Relaxed structures: I41/amd BaCu2O2(100) on Cmc21 Si2N2O(100)

1 cell of BaCu2O2(100) on 2 of Si2N2O(100), with [010] along [010]; the film is strained by −3.3% and −3.6% in the plane and +3.8% along its normal. The learned potential PET-MAD placed the film on the substrate, for up to three pairs of terminations. DFT then relaxed up to 6 Å on each side of the interface, with the rest of the substrate held and the rest of the film rigid, and the same atoms of each slab alone.

The interface (14 Ba, 28 Cu, 40 N, 48 O and 40 Si atoms), relaxed in r2SCAN+rVV10:
170
Lattice="0 5.4893 0 -9.6977 0 0 0 0 56" pbc="T T F"
O -9.358 1.614 6.56
O -4.509 1.614 6.56
Si -9.64 1.877 8.029
Si -4.791 1.877 8.029
N -6.482 2.065 8.601
N -1.633 2.065 8.601
N -8.938 3.452 8.626
Si -7.298 3.494 8.588
N -4.09 3.452 8.626
Si -2.449 3.494 8.588
N -6.495 4.841 9.119
N -1.646 4.841 9.119
N -8.952 0.736 9.217
N -4.103 0.736 9.217
Si -7.286 0.851 9.52
Si -2.437 0.851 9.52
Si -9.667 4.72 9.528
Si -4.818 4.72 9.528
O -6.991 1.145 11.093
O -2.143 1.145 11.093
O -9.474 4.321 11.093
O -4.625 4.321 11.093
Si -7.274 0.83 12.662
Si -2.425 0.83 12.662
Si -4.85 4.659 12.662
Si -0.001 4.659 12.662
N -8.948 0.682 13.024
N -4.1 0.682 13.024
N -6.524 4.807 13.024
N -1.675 4.807 13.024
N -6.524 2.062 13.601
N -1.675 2.062 13.601
N -8.948 3.427 13.601
N -4.1 3.427 13.601
Si -4.85 1.915 13.963
Si -0.001 1.915 13.963
Si -7.274 3.575 13.963
Si -2.425 3.575 13.963
O -9.443 1.574 15.531
O -4.594 1.574 15.531
O -7.019 3.915 15.531
O -2.17 3.915 15.531
Si -4.85 1.915 17.099
Si -0.001 1.915 17.099
Si -7.274 3.575 17.099
Si -2.425 3.575 17.099
N -6.524 2.062 17.461
N -1.675 2.062 17.461
N -8.948 3.427 17.461
N -4.1 3.427 17.461
N -8.948 0.682 18.038
N -4.1 0.682 18.038
N -6.524 4.807 18.038
N -1.675 4.807 18.038
Si -7.274 0.83 18.4
Si -2.425 0.83 18.4
Si -4.85 4.659 18.4
Si -0.001 4.659 18.4
O -7.019 1.171 19.968
O -2.17 1.171 19.968
O -9.443 4.319 19.968
O -4.594 4.319 19.968
Si -7.274 0.83 21.536
Si -2.425 0.83 21.536
Si -4.85 4.659 21.536
Si -0.001 4.659 21.536
N -8.948 0.682 21.898
N -4.1 0.682 21.898
N -6.524 4.807 21.898
N -1.675 4.807 21.898
N -6.524 2.062 22.475
N -1.675 2.062 22.475
N -8.948 3.427 22.475
N -4.1 3.427 22.475
Si -4.85 1.915 22.838
Si -0.001 1.915 22.838
Si -7.274 3.575 22.838
Si -2.425 3.575 22.838
O -9.421 1.581 24.411
O -4.572 1.609 24.406
O -7.034 3.913 24.392
O -2.185 3.923 24.41
Si -4.819 1.883 26
Si -0.009 1.943 25.968
Si -2.474 3.547 25.974
Si -7.172 3.557 25.965
N -6.506 2.031 26.316
N -1.665 2.059 26.308
N -8.889 3.426 26.338
N -4.098 3.403 26.436
N -6.491 4.805 26.846
Si -0.014 4.77 26.826
N -4.063 0.65 26.903
N -8.911 0.724 26.919
N -1.657 4.805 26.877
Si -7.185 0.804 27.341
Si -2.419 0.87 27.374
Si -4.858 4.662 27.5
O -6.878 1.012 28.877
O -2.135 1.157 28.883
Cu -5.542 5.436 29.755
Ba -3.864 2.629 30.411
O -4.097 5.305 30.931
Ba -1.346 0.011 31.135
Cu -7.297 1.202 31.243
Cu -7.321 4.005 31.271
O -8.517 5.344 31.417
O -6.186 2.622 31.462
O -1.718 2.766 31.663
Cu -5.034 5.343 32.473
Cu -0.528 2.718 32.985
O -1.349 5.445 33.933
Cu -2.459 1.361 34.144
Ba -6.088 2.634 34.102
Cu -2.473 4.043 34.117
Ba -8.528 5.412 34.136
O -5.894 5.378 34.086
O -8.803 2.679 34.159
O -3.618 2.698 34.521
Cu -4.878 5.415 35.59
Cu -0.123 2.641 35.659
Cu -7.398 1.284 37.136
O -1.178 2.581 37.136
O -6.234 2.659 37.137
Ba -3.754 2.684 37.133
Cu -7.391 4.03 37.136
O -8.558 5.395 37.136
Ba -1.341 5.385 37.134
O -3.918 5.484 37.135
Cu -0.122 2.661 38.612
Cu -4.968 5.406 38.617
Cu -2.542 1.286 40.091
Ba -6.19 2.64 40.089
O -8.767 2.739 40.091
O -3.709 2.65 40.091
Cu -2.549 4.029 40.091
O -6.027 5.325 40.092
Ba -8.603 5.429 40.088
O -1.385 5.403 40.092
Cu -0.119 2.662 41.572
Cu -4.971 5.406 41.567
Cu -7.398 1.284 43.047
O -1.178 2.581 43.047
O -6.234 2.659 43.047
Ba -3.754 2.684 43.044
Cu -7.391 4.03 43.046
O -8.558 5.395 43.046
Ba -1.341 5.385 43.044
O -3.918 5.484 43.046
Cu -0.122 2.661 44.522
Cu -4.968 5.406 44.527
O -1.494 5.394 45.694
Ba -6.255 2.648 45.997
Ba -8.708 5.407 46.02
O -5.989 5.376 46.011
Cu -2.605 1.276 46.103
O -8.927 2.677 46.117
Cu -2.603 4.023 46.104
O -3.754 2.651 46.43
Cu -4.561 5.394 47.227
Cu -0.374 2.664 47.582
O -6.415 2.655 48.734
O -8.717 5.401 48.701
Cu -7.592 1.307 48.885
Cu -7.593 4.003 48.882
O -3.868 5.398 49.016
Ba -3.884 2.65 49.09
O -1.37 2.656 49.087
Cu -5.717 5.396 49.325
Ba -1.294 5.397 49.477

The strained slab of I41/amd BaCu2O2(100) alone (14 Ba, 28 Cu and 28 O atoms), relaxed in r2SCAN+rVV10:
70
Lattice="0 5.4893 0 -9.6977 0 0 0 0 32" pbc="T T F"
Ba -1.423 5.412 6.736
Cu -5.805 5.41 6.883
O -1.487 2.669 7.001
Cu -7.685 1.312 7.226
Ba -3.987 2.665 7.182
Cu -7.687 4.024 7.226
O -3.968 5.411 7.178
O -6.53 2.669 7.353
O -8.802 5.413 7.385
Cu -0.457 2.67 8.488
Cu -4.661 5.412 8.974
O -3.857 2.67 9.867
O -9.027 2.674 9.956
Cu -2.684 1.296 10.067
Cu -2.681 4.041 10.066
Ba -8.769 5.414 10.104
Ba -6.378 2.675 10.178
O -6.103 5.412 10.172
O -1.552 5.413 10.376
Cu -0.298 2.653 11.506
Cu -5.085 5.447 11.663
O -3.962 0.018 13.085
Cu -7.442 1.307 13.085
O -1.222 2.604 13.085
O -6.278 2.682 13.086
Ba -3.798 2.708 13.082
Cu -7.435 4.054 13.085
O -8.602 5.418 13.085
Ba -1.385 5.409 13.083
Cu -0.166 2.685 14.561
Cu -5.012 5.429 14.566
Cu -2.586 1.309 16.04
Ba -6.234 2.664 16.038
O -3.753 2.673 16.04
O -8.81 2.762 16.04
Cu -2.593 4.052 16.04
O -6.071 5.349 16.041
O -1.429 5.427 16.041
Ba -8.647 5.452 16.037
Cu -0.163 2.685 17.521
Cu -5.014 5.429 17.516
O -3.962 0.018 18.995
Cu -7.442 1.307 18.996
O -1.222 2.604 18.996
O -6.278 2.682 18.996
Ba -3.798 2.708 18.993
Cu -7.435 4.054 18.995
O -8.602 5.418 18.995
Ba -1.385 5.409 18.993
Cu -0.166 2.685 20.471
Cu -5.012 5.429 20.476
O -1.538 5.417 21.643
Ba -6.299 2.671 21.946
Ba -8.752 5.43 21.969
O -6.032 5.399 21.96
Cu -2.649 1.3 22.052
O -8.97 2.7 22.066
Cu -2.647 4.046 22.053
O -3.798 2.674 22.38
Cu -4.605 5.417 23.176
Cu -0.418 2.688 23.531
O -6.459 2.679 24.683
O -8.761 5.424 24.65
Cu -7.636 1.33 24.834
Cu -7.637 4.027 24.831
Ba -3.928 2.673 25.04
O -1.413 2.679 25.036
O -3.912 5.421 24.965
Cu -5.761 5.42 25.274
Ba -1.337 5.42 25.426
